Relaxed structures: R-3m Bi3Se4(0001) on Fm-3m TaN(100)

3 cells of Bi3Se4(0001) on 5 of TaN(100), with [1-210] along [001]; the film is strained by +1.4% and −2.4% in the plane and +0.9% along its normal. The learned potential PET-MAD placed the film on the substrate, for up to three pairs of terminations. DFT then relaxed up to 6 Å on each side of the interface, with the rest of the substrate held and the rest of the film rigid, and the same atoms of each slab alone.

The slab of Fm-3m TaN(100) alone (30 N and 30 Ta atoms), relaxed in r2SCAN+rVV10:
60
Lattice="3.1032 3.1032 0 -9.3095 6.2063 0 0 0 25.6" pbc="T T F"
N -3.381 3.003 7.038
N -0.277 3.003 7.038
N 2.826 3.003 7.038
N -6.484 6.106 7.038
N -3.381 6.106 7.038
Ta -1.831 1.448 7.399
Ta 1.273 1.448 7.399
Ta -4.934 4.551 7.399
Ta -1.831 4.551 7.399
Ta -4.934 7.654 7.399
Ta -3.341 3.025 9.325
Ta -0.238 3.025 9.325
Ta 2.865 3.025 9.325
Ta -6.444 6.128 9.325
Ta -3.341 6.128 9.325
N -1.789 1.476 9.576
N 1.314 1.476 9.576
N -4.892 4.58 9.576
N -1.789 4.58 9.576
N -4.892 7.683 9.576
N -3.404 3.01 11.579
N -0.301 3.01 11.579
N 2.802 3.01 11.579
N -6.507 6.114 11.579
N -3.404 6.114 11.579
Ta -1.844 1.462 11.791
Ta 1.259 1.462 11.791
Ta -4.947 4.565 11.791
Ta -1.844 4.565 11.791
Ta -4.947 7.668 11.791
Ta 0.02 0.09 13.754
Ta -3.079 3.189 13.754
Ta 0.029 3.187 13.753
Ta -6.179 6.292 13.754
Ta -3.079 6.294 13.752
N -1.539 1.634 14.045
N 1.567 1.629 14.044
N -4.64 4.734 14.044
N -1.538 4.733 14.041
N -4.643 7.84 14.043
N -3.164 3.135 16.026
N -0.053 3.138 16.026
N 3.046 3.133 16.029
N -6.261 6.241 16.026
N -3.156 6.238 16.024
Ta -1.611 1.596 16.247
Ta 1.491 1.588 16.245
Ta -4.714 4.697 16.247
Ta -1.613 4.69 16.244
Ta -4.709 7.796 16.245
Ta 0.036 0.144 18.167
Ta -3.062 3.24 18.167
Ta 0.042 3.238 18.166
Ta -6.171 6.347 18.167
Ta -3.069 6.346 18.166
N -1.524 1.682 18.57
N 1.581 1.684 18.567
N -4.629 4.784 18.565
N -1.525 4.784 18.561
N -4.63 7.889 18.567

The strained slab of R-3m Bi3Se4(0001) alone (9 Bi and 12 Se atoms), relaxed in r2SCAN+rVV10:
21
Lattice="3.1032 3.1032 0 -9.3095 6.2063 0 0 0 24" pbc="T T F"
Se -0.783 3.533 7.006
Se -4.92 4.568 7.006
Se -5.955 8.705 7.006
Bi -1.442 1.109 8.392
Bi -2.476 5.246 8.392
Bi -6.614 6.281 8.392
Se 0.893 1.858 10.362
Se -3.244 2.892 10.362
Se -4.279 7.029 10.362
Bi -0.823 3.583 11.997
Bi -4.96 4.618 11.997
Bi -5.995 8.755 11.997
Se -1.543 1.2 13.645
Se -2.578 5.337 13.645
Se -6.715 6.372 13.645
Bi 0.836 1.929 15.64
Bi -3.302 2.963 15.64
Bi -4.336 7.101 15.64
Se -0.905 3.666 17.05
Se -5.043 4.7 17.05
Se -6.077 8.838 17.05
